Relaxed surfaces of Mg2Ni9Fe3P7 (P21/m)

Miller indices refer to the conventional cell with roughly a = 9.0 Å, b = 3.6 Å, c = 18.0 Å, beta = 120.0°. A slab's termination, or an adsorbate's site, needn't be the most stable one. Unless it was free, the lattice is the bulk crystal's, which may come from another functional.

A (001) slab (12 Fe, 8 Mg, 36 Ni and 28 P atoms), relaxed in RPBE with the first 62 atoms held:
84
Lattice="7.1568 0 0 3.5847 9.1438 0 0 0 28.9097" pbc="T T F"
P 4.479 4.392 5.965
P 8.058 4.392 5.965
Ni 4.48 6.66 6.205
Ni 8.058 6.66 6.205
Mg 2.688 2.343 6.401
Mg 6.266 2.343 6.401
P 6.269 7.775 6.752
P 9.848 7.775 6.752
Ni 4.481 9.112 6.809
Ni 8.059 9.112 6.809
Ni 2.69 5.228 7.081
Ni 6.269 5.228 7.081
Ni 4.478 3.795 8.2
Ni 8.056 3.795 8.2
P 0.898 1.481 8.372
P 4.476 1.481 8.372
Ni 6.271 9.108 8.658
Ni 9.849 9.108 8.658
Mg 4.481 6.841 8.99
Mg 8.059 6.841 8.99
P 2.689 4.677 9.324
P 6.268 4.677 9.324
Ni 2.687 2.423 9.405
Ni 6.266 2.423 9.405
Fe 0.898 0.86 10.653
Fe 4.476 0.86 10.653
P 6.269 8.236 10.677
P 9.847 8.236 10.677
Fe 4.475 3.823 10.856
Fe 8.053 3.823 10.856
Ni 2.688 6.01 11.081
Ni 6.266 6.01 11.081
P 2.687 2.278 11.612
P 6.265 2.278 11.612
Ni 4.48 7.674 12.07
Ni 8.058 7.674 12.07
P 4.479 5.499 12.525
P 8.057 5.499 12.525
Ni 2.686 0.298 12.598
Ni 6.265 0.298 12.598
Ni 2.688 4.122 12.834
Ni 6.267 4.122 12.834
Fe 0.897 2.171 13.348
Fe 4.475 2.171 13.348
P 4.485 9.013 13.944
P 8.063 9.013 13.944
Mg 2.695 6.841 14.265
Mg 6.273 6.841 14.265
Ni 4.481 4.589 14.621
Ni 8.059 4.589 14.621
P 2.693 3.068 14.837
P 6.271 3.068 14.837
Ni 2.69 0.864 15.101
Ni 6.269 0.864 15.101
Ni 4.49 8.273 16.052
Ni 8.069 8.273 16.052
P 4.488 6.069 16.316
P 8.066 6.069 16.316
Ni 2.699 4.548 16.532
Ni 6.278 4.548 16.532
Mg 0.907 2.296 16.888
Mg 4.486 2.296 16.888
P 2.695 0.109 17.198
P 6.274 0.109 17.198
Fe 6.281 6.96 17.74
Fe 9.86 6.96 17.74
Ni 4.491 5.034 18.307
Ni 8.07 5.034 18.307
Ni 4.493 8.824 18.51
Ni 8.071 8.824 18.51
P 2.699 3.65 18.675
P 6.278 3.65 18.675
Ni 2.697 1.415 19.078
Ni 6.275 1.415 19.078
Ni 4.487 2.997 19.808
Ni 8.066 2.997 19.808
P 4.493 6.911 19.774
P 8.071 6.911 19.774
Fe 2.704 5.606 19.966
Fe 6.283 5.606 19.966
Fe 6.281 8.315 20.337
Fe 9.859 8.315 20.337
P 0.909 0.817 20.509
P 4.487 0.817 20.509

A (001) slab (12 Fe, 8 Mg, 36 Ni and 28 P atoms), relaxed in RPBE with the first 64 atoms held:
84
Lattice="7.1568 0 0 3.5847 9.1438 0 0 0 28.9097" pbc="T T F"
P 0.909 0.824 5.896
P 4.487 0.824 5.896
Fe 6.281 8.322 6.069
Fe 9.86 8.322 6.069
Fe 2.705 5.615 6.443
Fe 6.283 5.615 6.443
Ni 4.488 3.005 6.598
Ni 8.066 3.005 6.598
P 4.493 6.918 6.636
P 8.071 6.918 6.636
Ni 2.697 1.423 7.323
Ni 6.276 1.423 7.323
P 2.699 3.658 7.732
P 6.278 3.658 7.732
Ni 4.493 8.832 7.896
Ni 8.071 8.832 7.896
Ni 4.492 5.04 8.102
Ni 8.07 5.04 8.102
Fe 6.282 6.967 8.67
Fe 9.86 6.967 8.67
P 2.696 0.124 9.201
P 6.274 0.124 9.201
Mg 0.907 2.296 9.522
Mg 4.486 2.296 9.522
Ni 2.699 4.548 9.878
Ni 6.278 4.548 9.878
P 4.488 6.069 10.094
P 8.066 6.069 10.094
Ni 4.49 8.273 10.358
Ni 8.069 8.273 10.358
Ni 2.69 0.864 11.309
Ni 6.269 0.864 11.309
P 2.693 3.068 11.573
P 6.271 3.068 11.573
Ni 4.481 4.589 11.789
Ni 8.059 4.589 11.789
Mg 2.695 6.841 12.145
Mg 6.273 6.841 12.145
P 4.485 9.013 12.466
P 8.063 9.013 12.466
Fe 0.897 2.171 13.061
Fe 4.475 2.171 13.061
Ni 2.688 4.122 13.576
Ni 6.267 4.122 13.576
Ni 2.686 0.298 13.812
Ni 6.265 0.298 13.812
P 4.479 5.499 13.885
P 8.057 5.499 13.885
Ni 4.48 7.674 14.339
Ni 8.058 7.674 14.339
P 2.687 2.278 14.798
P 6.265 2.278 14.798
Ni 2.688 6.01 15.329
Ni 6.266 6.01 15.329
Fe 4.475 3.823 15.554
Fe 8.053 3.823 15.554
P 6.269 8.236 15.732
P 9.847 8.236 15.732
Fe 0.898 0.86 15.757
Fe 4.476 0.86 15.757
Ni 2.687 2.423 17.004
Ni 6.266 2.423 17.004
P 2.689 4.677 17.086
P 6.268 4.677 17.086
Mg 4.48 6.869 17.497
Mg 8.058 6.869 17.497
Ni 6.271 9.108 17.756
Ni 9.849 9.108 17.756
P 0.898 1.483 18.04
P 4.476 1.483 18.04
Ni 4.478 3.798 18.212
Ni 8.056 3.798 18.212
Ni 2.69 5.234 19.333
Ni 6.269 5.234 19.333
Ni 4.48 9.118 19.609
Ni 8.059 9.118 19.609
P 6.269 7.781 19.674
P 9.848 7.781 19.674
Mg 2.688 2.348 20.01
Mg 6.266 2.348 20.01
Ni 4.48 6.665 20.225
Ni 8.058 6.665 20.225
P 4.479 4.394 20.448
P 8.058 4.394 20.448

A (001) slab with C added as an adsorbate (1 C, 12 Fe, 8 Mg, 36 Ni and 28 P atoms), relaxed in RPBE with the first 62 atoms held:
85
Lattice="7.1568 0 0 -3.5721 9.1438 0 0 0 28.9097" pbc="T T F"
P 0.901 4.392 5.965
P 4.479 4.392 5.965
Ni 0.902 6.66 6.205
Ni 4.48 6.66 6.205
Mg -0.89 2.343 6.401
Mg 2.688 2.343 6.401
P -0.887 7.775 6.752
P 2.691 7.775 6.752
Ni -2.676 9.112 6.809
Ni 0.902 9.112 6.809
Ni -0.888 5.228 7.081
Ni 2.69 5.228 7.081
Ni 0.9 3.795 8.2
Ni 4.478 3.795 8.2
P 0.898 1.481 8.372
P 4.476 1.481 8.372
Ni -0.886 9.108 8.658
Ni 2.692 9.108 8.658
Mg 0.902 6.841 8.99
Mg 4.481 6.841 8.99
P -0.889 4.677 9.324
P 2.689 4.677 9.324
Ni -0.891 2.423 9.405
Ni 2.687 2.423 9.405
Fe 0.898 0.86 10.653
Fe 4.476 0.86 10.653
P -0.888 8.236 10.677
P 2.691 8.236 10.677
Fe 0.896 3.823 10.856
Fe 4.475 3.823 10.856
Ni -0.891 6.01 11.081
Ni 2.688 6.01 11.081
P 2.687 2.278 11.612
P 6.265 2.278 11.612
Ni -2.677 7.674 12.07
Ni 0.902 7.674 12.07
P 0.9 5.499 12.525
P 4.479 5.499 12.525
Ni 2.686 0.298 12.598
Ni 6.265 0.298 12.598
Ni -0.89 4.122 12.834
Ni 2.688 4.122 12.834
Fe 0.897 2.171 13.348
Fe 4.475 2.171 13.348
P -2.672 9.013 13.944
P 0.906 9.013 13.944
Mg -0.884 6.841 14.265
Mg 2.695 6.841 14.265
Ni 0.903 4.589 14.621
Ni 4.481 4.589 14.621
P -0.886 3.068 14.837
P 2.693 3.068 14.837
Ni 2.69 0.864 15.101
Ni 6.269 0.864 15.101
Ni -2.667 8.273 16.052
Ni 0.912 8.273 16.052
P 0.91 6.069 16.316
P 4.488 6.069 16.316
Ni -0.879 4.548 16.532
Ni 2.699 4.548 16.532
Mg 0.907 2.296 16.888
Mg 4.486 2.296 16.888
P 2.677 0.128 17.209
P 6.293 0.128 17.209
Fe -0.867 6.98 17.766
Fe 2.695 6.98 17.76
Ni 0.914 5.043 18.256
Ni 4.492 5.072 18.362
Ni -2.665 8.789 18.524
Ni 0.913 8.903 18.468
P -0.886 3.635 18.649
P 2.708 3.636 18.648
Ni 2.609 1.44 19.126
Ni 6.363 1.439 19.128
P 0.915 6.859 19.678
Ni 4.487 2.966 19.802
P -2.665 6.827 19.808
Ni 0.911 3.266 20.076
Fe -0.78 5.398 20.148
Fe 2.612 5.395 20.149
Fe -0.843 8.22 20.247
Fe 2.671 8.218 20.247
P 0.909 0.799 20.531
P 4.486 0.809 20.492
C 0.915 5.071 20.816

A (001) slab with O added as an adsorbate (12 Fe, 8 Mg, 36 Ni, 1 O and 28 P atoms, net moment 0.1 μB), relaxed in RPBE with the first 64 atoms held:
85
Lattice="7.1568 0 0 -3.5721 9.1438 0 0 0 28.9097" pbc="T T F"
P 0.909 0.824 5.896
P 4.487 0.824 5.896
Fe -0.876 8.322 6.069
Fe 2.703 8.322 6.069
Fe -0.874 5.615 6.443
Fe 2.705 5.615 6.443
Ni 0.909 3.005 6.598
Ni 4.488 3.005 6.598
P -2.664 6.918 6.636
P 0.914 6.918 6.636
Ni 2.697 1.423 7.323
Ni 6.276 1.423 7.323
P -0.879 3.658 7.732
P 2.699 3.658 7.732
Ni -2.664 8.832 7.896
Ni 0.915 8.832 7.896
Ni 0.913 5.04 8.102
Ni 4.492 5.04 8.102
Fe -0.875 6.967 8.67
Fe 2.703 6.967 8.67
P 2.696 0.124 9.201
P 6.274 0.124 9.201
Mg 0.907 2.296 9.522
Mg 4.486 2.296 9.522
Ni -0.879 4.548 9.878
Ni 2.699 4.548 9.878
P 0.91 6.069 10.094
P 4.488 6.069 10.094
Ni -2.667 8.273 10.358
Ni 0.912 8.273 10.358
Ni 2.69 0.864 11.309
Ni 6.269 0.864 11.309
P -0.886 3.068 11.573
P 2.693 3.068 11.573
Ni 0.903 4.589 11.789
Ni 4.481 4.589 11.789
Mg -0.884 6.841 12.145
Mg 2.695 6.841 12.145
P -2.672 9.013 12.466
P 0.906 9.013 12.466
Fe 0.897 2.171 13.061
Fe 4.475 2.171 13.061
Ni -0.89 4.122 13.576
Ni 2.688 4.122 13.576
Ni 2.686 0.298 13.812
Ni 6.265 0.298 13.812
P 0.9 5.499 13.885
P 4.479 5.499 13.885
Ni -2.677 7.674 14.339
Ni 0.902 7.674 14.339
P 2.687 2.278 14.798
P 6.265 2.278 14.798
Ni -0.891 6.01 15.329
Ni 2.688 6.01 15.329
Fe 0.896 3.823 15.554
Fe 4.475 3.823 15.554
P -0.888 8.236 15.732
P 2.691 8.236 15.732
Fe 0.898 0.86 15.757
Fe 4.476 0.86 15.757
Ni -0.891 2.423 17.004
Ni 2.687 2.423 17.004
P -0.889 4.677 17.086
P 2.689 4.677 17.086
Mg -2.677 6.858 17.494
Mg 0.901 6.861 17.515
Ni -0.856 9.109 17.755
Ni 2.661 9.109 17.755
P 0.898 1.466 18.035
P 4.476 1.483 18.069
Ni 0.9 3.818 18.178
Ni 4.478 3.783 18.239
Ni -0.901 5.219 19.349
Ni 2.702 5.219 19.349
Ni -2.677 9.003 19.512
Ni 0.902 9.082 19.614
P -0.881 7.724 19.664
P 2.684 7.723 19.663
Mg -0.844 2.262 20.13
Mg 2.643 2.261 20.13
P 0.9 4.458 20.301
Ni 4.48 6.614 20.262
Ni 0.901 6.652 20.358
P 4.479 4.324 20.493
O 0.9 3.052 21.141
